Relaxed structures: AlAs0.5625P0.4375/In0.5Al0.5P on GaAs(001)

Each layer is strained to the substrate's lattice, and an alloy is one quasirandom cell.

A superlattice of the two layers (Al36As15In12P33), relaxed in r2SCAN:
96
Lattice="7.9917 0 0 0 7.9917 0 0 0 33.5441" pbc="T T T"
Al 7.976 4.022 0.648
Al 4.011 4.011 0.666
Al 4.049 7.975 0.674
Al 7.938 7.966 0.677
As 2.002 7.964 2.04
As 1.997 4.024 2.054
As 5.996 4.005 2.072
P 5.99 7.98 2.055
Al 1.998 1.993 3.432
Al 5.994 1.951 3.403
Al 5.959 6.037 3.44
Al 2.037 5.999 3.498
As 4.011 1.991 4.831
As 7.977 1.99 4.834
P 4.02 6.002 4.826
As 7.972 6.002 4.843
Al 4.046 4.045 6.193
Al 7.942 3.996 6.243
Al 4.04 7.943 6.202
Al 7.948 -0.001 6.253
As 2.013 4.011 7.587
P 5.978 4.01 7.589
As 2.013 7.976 7.584
P 5.979 7.978 7.587
Al 5.949 1.996 8.888
Al 5.992 5.997 8.934
Al 2.046 1.99 8.969
Al 1.999 6.003 9.014
P 4.022 1.983 10.284
As 7.969 1.99 10.296
P 4.019 6.009 10.287
P 7.969 6.004 10.298
Al 4.045 0 11.632
Al 4.008 3.996 11.568
Al 7.981 4.044 11.645
Al 7.942 7.946 11.683
As 2.032 4.005 13.004
As 5.961 4.009 13.016
As 2.015 7.986 13.028
P 5.975 7.978 13.035
Al 2.02 2.008 14.426
Al 5.974 1.965 14.369
Al 2.07 5.987 14.439
Al 5.925 6.027 14.409
As 7.984 5.915 15.726
As 4.023 1.985 15.849
As 7.968 2.079 15.766
P 4.007 6.007 15.827
Al 7.965 4.019 17.236
Al 4.019 4.051 17.198
Al 4.012 7.936 17.233
In 7.971 7.973 17.291
P 2.007 4.005 18.473
P 5.98 4.098 18.572
P 2.123 7.986 18.623
P 5.862 7.891 18.703
In 2.05 2.044 20.077
In 5.947 2.036 20.075
In 2.036 5.95 20.093
Al 5.957 5.957 20.061
P 7.876 5.988 21.428
P 0.002 1.996 21.537
P 4.118 5.873 21.551
P 3.999 2.105 21.677
Al 4.03 4.028 23.026
In 7.951 4.026 23.021
In 4.032 7.95 23.023
In 7.951 7.954 23.018
P 2.104 4.111 24.386
P 5.879 3.996 24.505
P 1.995 7.884 24.506
P 5.992 0.001 24.623
Al 2.032 5.958 25.85
In 2.038 2.037 25.86
Al 5.959 2.034 25.868
Al 5.961 5.959 25.858
P 0.001 5.867 27.102
P 7.884 2.116 27.219
P 3.997 5.987 27.229
P 4.111 2.002 27.344
Al 4.025 4.028 28.608
Al 7.961 4.031 28.591
Al 4.031 7.958 28.597
In 7.952 7.952 28.551
P 2.086 0.001 29.91
P 1.992 3.998 29.852
P 5.997 4.117 29.963
P 5.901 7.877 30.039
In 2.007 2.009 31.42
In 5.985 2.019 31.41
In 2.013 5.986 31.422
Al 5.979 5.979 31.441
P 4.094 5.985 32.883
P 7.895 6 32.852
P 4.001 2.003 32.965
P 7.986 1.992 32.952
